Relaxed structures: Immm LiC(112) on Fm-3m LiCl(100)

4 cells of LiC(112) on 7 of LiCl(100), with [11-1] along [01-3]; the film is strained by +0.3% and −4.1% in the plane and +3.4% along its normal. The learned potential PET-MAD placed the film on the substrate, for up to three pairs of terminations. DFT then relaxed up to 6 Å on each side of the interface, with the rest of the substrate held and the rest of the film rigid, and the same atoms of each slab alone.

The interface (80 C, 56 Cl and 136 Li atoms), relaxed in r2SCAN+rVV10:
272
Lattice="3.5939 7.1879 0 -10.7818 3.5939 0 0 0 53.76" pbc="T T F"
Cl -7.185 3.591 7.386
Cl -3.591 3.591 7.386
Cl 0.003 3.591 7.386
Cl -7.185 7.185 7.386
Cl -3.591 7.185 7.386
Cl 0.003 7.185 7.386
Cl -7.185 10.779 7.386
Li -5.388 1.8 7.562
Li -1.794 1.8 7.562
Li -8.982 5.394 7.562
Li -5.388 5.394 7.562
Li -1.794 5.394 7.562
Li 1.8 5.394 7.562
Li -5.388 8.988 7.562
Li -10.773 3.6 9.927
Li -7.179 3.6 9.927
Li -3.585 3.6 9.927
Li 0.009 3.6 9.927
Li -7.179 7.194 9.927
Li -3.585 7.194 9.927
Li 0.009 7.194 9.927
Cl -1.797 1.795 9.993
Cl -8.985 5.388 9.993
Cl -5.391 5.388 9.993
Cl -1.797 5.389 9.993
Cl 1.797 5.389 9.993
Cl -5.391 8.982 9.993
Cl -1.797 8.982 9.993
Cl 0 0 12.512
Li -5.391 1.797 12.512
Li -1.797 1.797 12.512
Cl -7.188 3.594 12.512
Cl -3.594 3.594 12.512
Cl 0 3.594 12.512
Li -8.985 5.391 12.512
Li -5.391 5.391 12.512
Li -1.797 5.391 12.512
Li 1.797 5.391 12.512
Cl -7.188 7.188 12.512
Cl -3.594 7.188 12.512
Cl 0 7.188 12.512
Li -5.391 8.985 12.512
Li 0 0 15.053
Cl -5.391 1.797 15.053
Cl -1.797 1.797 15.053
Li -7.188 3.594 15.053
Li -3.594 3.594 15.053
Li 0 3.594 15.053
Cl -8.985 5.391 15.053
Cl -5.391 5.391 15.053
Cl -1.797 5.391 15.053
Cl 1.797 5.391 15.053
Li -7.188 7.188 15.053
Li -3.594 7.188 15.053
Li 0 7.188 15.053
Cl -5.391 8.985 15.053
Cl 0 0 17.594
Li -5.391 1.797 17.594
Li -1.797 1.797 17.594
Cl -7.188 3.594 17.594
Cl -3.594 3.594 17.594
Cl 0 3.594 17.594
Li -8.985 5.391 17.594
Li -5.391 5.391 17.594
Li -1.797 5.391 17.594
Li 1.797 5.391 17.594
Cl -7.188 7.188 17.594
Cl -3.594 7.188 17.594
Cl 0 7.188 17.594
Li -5.391 8.985 17.594
Li 0 0 20.136
Cl -5.391 1.797 20.136
Cl -1.797 1.797 20.136
Li -7.188 3.594 20.136
Li -3.594 3.594 20.136
Li 0 3.594 20.136
Cl -8.985 5.391 20.136
Cl -5.391 5.391 20.136
Cl -1.797 5.391 20.136
Cl 1.797 5.391 20.136
Li -7.188 7.188 20.136
Li -3.594 7.188 20.136
Li 0 7.188 20.136
Cl -5.391 8.985 20.136
Li -1.821 8.972 22.548
Cl 0.011 3.607 22.643
Li 1.712 5.372 22.577
Li -1.784 1.811 22.692
Cl -7.15 3.592 22.708
Cl -3.641 3.571 22.68
Li -5.439 5.356 22.673
Li -1.68 5.443 22.674
Cl -3.601 7.192 22.679
Cl 0.013 7.238 22.676
Cl 3.53 7.159 22.651
Li -5.355 9.027 22.69
Li -9.006 5.418 22.803
Cl -7.207 7.176 22.754
Li -3.325 3.777 25.004
Li -7.158 10.753 25.02
Cl -1.721 5.479 25.065
Li -3.673 7.154 25.13
Cl -5.431 9.034 25.091
Cl -1.832 1.814 25.243
Cl -9.12 5.407 25.278
Li -7.102 7.256 25.254
Cl -5.265 5.241 25.464
Li -7.324 3.671 25.773
Li -0.16 3.695 25.784
Cl 1.874 5.283 25.888
Li 0.085 7.34 25.863
Cl -2.175 8.688 26.145
C -1.032 4.073 27.921
C -7.476 4.082 27.959
Li -5.622 5.562 28.019
Li -1.176 1.946 28.077
Li 0.748 5.584 28.126
C -5.704 7.64 28.076
C 0.521 7.657 28.058
Li -3.796 9.126 28.054
Li -1.584 7.288 28.239
Li -9.517 3.654 28.413
Li -7.781 7.281 28.387
C -3.309 1.592 28.541
Li -3.179 3.679 28.48
C -7.831 5.144 28.511
C -1.505 5.088 28.477
C -6.039 8.76 28.515
C -0.021 0.983 29.81
C -4.493 4.569 29.84
C 1.784 4.552 29.897
C -2.72 8.129 29.861
Li -2.647 5.97 30.126
Li -4.497 2.384 30.167
Li -6.762 4.135 30.226
Li -0.458 4.134 30.24
Li -8.962 5.976 30.155
Li -4.979 7.717 30.233
Li -7.171 9.572 30.16
Li 1.304 7.729 30.259
C -3.122 9.154 30.45
C -0.44 1.958 30.465
C -4.927 5.55 30.476
C 1.374 5.577 30.477
C -3.406 1.355 31.945
C -7.896 4.945 31.927
C -1.599 4.947 31.922
C -6.094 8.54 31.943
Li -7.842 2.79 32.119
Li -1.558 2.792 32.127
Li -6.048 6.385 32.127
Li 0.237 6.392 32.138
Li -10.148 4.562 32.232
Li -3.858 4.566 32.228
Li -2.069 8.148 32.225
Li -8.345 8.151 32.236
C -6.508 9.604 32.449
C -3.819 2.417 32.456
C -8.308 5.999 32.454
C -2.015 5.998 32.452
C -0.461 1.828 33.864
C -4.953 5.422 33.864
C 1.336 5.422 33.864
C -3.156 9.016 33.864
Li -2.761 1.369 34.23
Li -4.948 3.221 34.151
Li 1.342 3.221 34.151
Li -7.254 4.963 34.23
Li -0.964 4.963 34.23
Li -3.151 6.815 34.151
Li 3.139 6.815 34.151
Li -5.457 8.557 34.23
C -7.248 2.764 34.518
C -0.959 2.764 34.518
C -5.451 6.358 34.518
C 0.838 6.358 34.518
C -3.836 2.202 35.883
C -8.328 5.796 35.883
C -2.039 5.796 35.883
C -6.531 9.39 35.883
Li 0.153 1.743 36.25
Li -8.323 3.595 36.171
Li -2.033 3.595 36.171
Li -4.34 5.337 36.25
Li 1.95 5.337 36.25
Li -6.526 7.189 36.171
Li -0.236 7.189 36.171
Li -2.543 8.931 36.25
C -4.334 3.138 36.538
C -8.826 6.732 36.538
C -2.537 6.732 36.538
C -7.029 10.326 36.538
C -7.211 2.575 37.903
C -0.921 2.576 37.903
C -5.414 6.169 37.903
C 0.876 6.169 37.903
Li -0.916 0.375 38.19
Li -5.409 3.969 38.19
Li 0.881 3.969 38.19
Li -3.611 7.563 38.19
Li -3.222 2.117 38.269
Li -7.715 5.711 38.269
Li -1.425 5.711 38.269
Li -5.918 9.304 38.269
C -7.709 3.512 38.557
C -1.42 3.512 38.557
C -5.912 7.106 38.557
C 0.377 7.106 38.557
C -4.297 2.949 39.922
C -8.789 6.543 39.922
C -2.5 6.543 39.922
C -6.992 10.137 39.922
Li -8.784 4.342 40.21
Li -2.494 4.342 40.21
Li -6.987 7.936 40.21
Li -0.697 7.936 40.21
Li -6.597 2.49 40.289
Li -0.308 2.49 40.289
Li -4.8 6.084 40.289
Li 1.489 6.084 40.289
C -0.302 0.291 40.577
C -4.795 3.885 40.577
C 1.495 3.885 40.577
C -2.998 7.479 40.577
C -7.741 3.323 41.974
C -1.452 3.323 41.974
C -5.944 6.917 41.974
C 0.345 6.917 41.974
Li -1.413 1.16 42.208
Li -5.905 4.754 42.208
Li 0.384 4.754 42.208
Li -4.108 8.348 42.208
Li -3.706 2.941 42.298
Li -8.198 6.535 42.298
Li -1.909 6.535 42.298
Li -6.402 10.129 42.298
C -8.149 4.372 42.511
C -1.859 4.372 42.511
C -6.352 7.966 42.511
C -0.062 7.966 42.511
C -0.345 0.198 43.951
C -4.838 3.791 43.951
C 1.452 3.791 43.951
C -3.041 7.385 43.951
Li -4.786 1.607 44.21
Li -9.278 5.201 44.21
Li -2.989 5.201 44.21
Li -7.481 8.795 44.21
Li -7.087 3.358 44.306
Li -0.797 3.358 44.306
Li -5.29 6.952 44.306
Li 1 6.952 44.306
C -0.771 1.187 44.578
C -5.263 4.78 44.578
C 1.026 4.78 44.578
C -3.466 8.374 44.578
C -8.217 4.142 45.999
C -1.928 4.142 45.999
C -6.42 7.736 45.999
C -0.131 7.736 45.999
Li -2.06 2.038 46.07
Li -6.553 5.632 46.07
Li -0.263 5.632 46.07
Li -4.755 9.226 46.07
Li -10.388 3.728 46.232
Li -4.099 3.728 46.232
Li -8.591 7.322 46.232
Li -2.302 7.322 46.232
C -4.161 1.649 46.395
C -8.653 5.243 46.395
C -2.364 5.243 46.395
C -6.856 8.837 46.395

The strained slab of Immm LiC(112) alone (80 C and 80 Li atoms), relaxed in r2SCAN+rVV10:
160
Lattice="3.5939 7.1879 0 -10.7818 3.5939 0 0 0 32" pbc="T T F"
C -7.439 4.087 6.829
C -1.15 4.087 6.829
C -5.642 7.681 6.829
C 0.647 7.681 6.829
Li -1.17 2.016 6.969
Li -5.662 5.61 6.969
Li 0.627 5.61 6.969
Li -3.865 9.204 6.969
Li -9.534 3.705 7.143
Li -3.245 3.705 7.144
Li -7.737 7.299 7.143
Li -1.448 7.299 7.143
C -3.349 1.61 7.219
C -7.842 5.204 7.219
C -1.552 5.204 7.219
C -6.045 8.798 7.219
C -0.014 0.98 8.637
C -4.507 4.574 8.637
C 1.783 4.574 8.637
C -2.71 8.168 8.637
Li -4.48 2.396 8.905
Li -8.972 5.99 8.905
Li -2.683 5.99 8.905
Li -7.175 9.584 8.905
Li -6.787 4.143 9.016
Li -0.497 4.143 9.016
Li -4.99 7.737 9.016
Li 1.3 7.737 9.016
C -0.443 1.971 9.263
C -4.935 5.565 9.263
C 1.354 5.565 9.263
C -3.138 9.159 9.263
C -3.417 1.375 10.703
C -7.909 4.969 10.703
C -1.62 4.969 10.703
C -6.112 8.563 10.703
Li -7.862 2.81 10.911
Li -1.572 2.81 10.911
Li -6.065 6.404 10.911
Li 0.225 6.404 10.911
Li -10.158 4.58 11.015
Li -3.869 4.58 11.015
Li -8.361 8.174 11.015
Li -2.072 8.174 11.015
C -3.83 2.428 11.234
C -8.322 6.021 11.234
C -2.033 6.021 11.234
C -6.525 9.615 11.234
C -0.482 1.853 12.643
C -4.974 5.447 12.643
C 1.315 5.447 12.643
C -3.177 9.041 12.643
Li -4.969 3.247 12.931
Li 1.32 3.247 12.931
Li -3.172 6.84 12.931
Li 3.117 6.841 12.931
Li -2.783 1.395 13.01
Li -7.275 4.988 13.01
Li -0.986 4.988 13.01
Li -5.478 8.582 13.01
C -7.27 2.79 13.298
C -0.98 2.79 13.298
C -5.473 6.384 13.298
C 0.817 6.384 13.298
C -3.857 2.227 14.663
C -8.35 5.821 14.663
C -2.06 5.821 14.663
C -6.553 9.415 14.663
Li 0.132 1.768 15.029
Li -8.344 3.62 14.95
Li -2.055 3.62 14.95
Li -4.361 5.362 15.029
Li 1.928 5.362 15.029
Li -6.547 7.214 14.95
Li -0.258 7.214 14.95
Li -2.564 8.956 15.029
C -4.355 3.163 15.317
C -8.848 6.757 15.317
C -2.558 6.757 15.317
C -7.051 10.351 15.317
C -7.232 2.601 16.682
C -0.943 2.601 16.682
C -5.435 6.195 16.682
C 0.854 6.195 16.682
Li -0.937 0.4 16.97
Li -3.244 2.142 17.049
Li -5.43 3.994 16.97
Li 0.86 3.994 16.97
Li -7.736 5.736 17.049
Li -1.447 5.736 17.049
Li -3.633 7.588 16.97
Li -5.939 9.33 17.049
C -7.73 3.537 17.337
C -1.441 3.537 17.337
C -5.934 7.131 17.337
C 0.356 7.131 17.337
C -4.318 2.974 18.702
C -8.81 6.568 18.702
C -2.521 6.568 18.702
C -7.013 10.162 18.702
Li -8.805 4.368 18.989
Li -2.515 4.368 18.989
Li -7.008 7.962 18.989
Li -0.719 7.962 18.989
Li -6.619 2.515 19.068
Li -0.329 2.515 19.068
Li -4.822 6.109 19.068
Li 1.468 6.109 19.068
C -0.324 0.317 19.356
C -4.816 3.911 19.356
C 1.473 3.911 19.356
C -3.019 7.505 19.356
C -7.762 3.348 20.754
C -1.473 3.348 20.754
C -5.965 6.942 20.754
C 0.324 6.942 20.754
Li -1.434 1.185 20.988
Li -5.927 4.779 20.988
Li 0.363 4.779 20.988
Li -4.13 8.373 20.988
Li -3.727 2.966 21.078
Li -8.22 6.56 21.078
Li -1.93 6.56 21.078
Li -6.423 10.154 21.078
C -8.17 4.397 21.291
C -1.88 4.397 21.291
C -6.373 7.991 21.291
C -0.084 7.991 21.291
C -0.366 0.223 22.731
C -4.859 3.817 22.731
C 1.43 3.817 22.731
C -3.062 7.41 22.731
Li -4.807 1.632 22.989
Li -9.3 5.226 22.989
Li -3.01 5.226 22.989
Li -7.503 8.82 22.989
Li -7.108 3.383 23.086
Li -0.819 3.383 23.086
Li -5.311 6.977 23.086
Li 0.978 6.977 23.086
C -0.792 1.212 23.357
C -5.285 4.806 23.357
C 1.005 4.806 23.357
C -3.488 8.4 23.357
Li -2.081 2.063 24.85
C -8.239 4.167 24.778
C -1.949 4.167 24.778
Li -6.574 5.657 24.85
Li -0.284 5.657 24.85
C -6.441 7.761 24.778
C -0.152 7.761 24.778
Li -4.777 9.251 24.85
Li -10.409 3.754 25.012
Li -4.12 3.754 25.012
Li -8.613 7.348 25.012
Li -2.323 7.348 25.012
C -4.182 1.674 25.174
C -8.675 5.268 25.174
C -2.385 5.268 25.174
C -6.878 8.862 25.174
